Relaxed point defects in SrBiSbO6 (P312)

Each is one defect in a periodic cell, named by the atoms that it adds and removes. Nearby atoms may have rearranged, and its site needn't be the most stable one. Unless it was free, the lattice is the bulk crystal's, which may come from another functional.

One Bi vacancy (Bi7O48Sb8Sr8, net moment 1 μB), relaxed in r2SCAN:
71
Lattice="0 0 -10.7499 -5.4344 -9.4126 0 -5.4344 9.4126 0" pbc="T T T"
Sr -2.684 -4.591 -10.737
Sr -5.433 -0.004 -10.68
O -5.951 -7.38 -9.454
O -9.255 2.773 -9.481
O -8.763 -0.086 -9.251
O -6.716 1.791 -9.257
O -5.188 -6.363 -9.23
O -3.735 -2.763 -9.179
O -6.367 -2.109 -9.213
O -3.119 0.27 -9.225
O -3.821 2.893 -9.224
O -6.179 4.835 -9.156
O -3.763 6.303 -9.089
O -6.262 7.661 -9.12
Bi -5.586 3.128 -8.077
Bi -8.108 -1.654 -8.028
Bi -2.586 -1.418 -8.038
Sb -8.285 1.466 -8.016
Sb -5.421 6.253 -7.956
Sb -2.812 1.732 -7.895
Sb -5.255 -3 -7.834
O -4.627 -4.566 -7.108
O -1.894 3.108 -7.095
O -7.308 0 -7.036
O -9.808 1.489 -6.977
O -7.326 2.899 -6.963
O -4.384 -1.529 -6.902
O -1.995 0.211 -6.872
O -4.533 1.676 -6.949
O -4.843 4.702 -6.867
O -7.077 6.514 -6.874
O -6.968 -2.922 -6.798
O -4.406 7.552 -6.845
Sr -5.391 -9.309 -5.385
Sr -8.078 -4.768 -5.413
Sr -2.87 -4.776 -5.436
Sr -5.503 0.032 -5.302
O -6.102 -4.645 -3.76
O -3.798 -3.013 -3.762
O -6.367 -1.812 -3.764
O -8.821 0.049 -3.79
O -3.449 0.081 -3.78
O -6.561 1.728 -3.793
O -1.128 1.75 -3.772
O -9.152 2.883 -3.764
O -3.709 2.913 -3.786
O -6.183 4.777 -3.818
O -3.786 6.398 -3.815
O -6.39 7.655 -3.811
Bi -8.144 -1.598 -2.677
Bi -2.726 -1.557 -2.685
Bi -5.488 3.141 -2.686
Sb -5.452 6.275 -2.729
Bi -5.464 -6.292 -2.622
Sb -5.431 -3.155 -2.615
Sb -8.18 1.551 -2.633
Sb -2.761 1.575 -2.638
O -4.812 4.777 -1.551
O -4.784 -4.658 -1.451
O -7.094 -3.012 -1.511
O -4.472 -1.803 -1.5
O -7.467 0.048 -1.518
O -2.051 0.073 -1.526
O -9.836 1.668 -1.526
O -4.412 1.73 -1.52
O -7.24 2.926 -1.528
O -1.807 2.918 -1.489
O -7.06 6.47 -1.542
O -4.461 7.558 -1.546
Sr -2.905 4.692 -0.033
Sr -5.362 9.278 -0.04
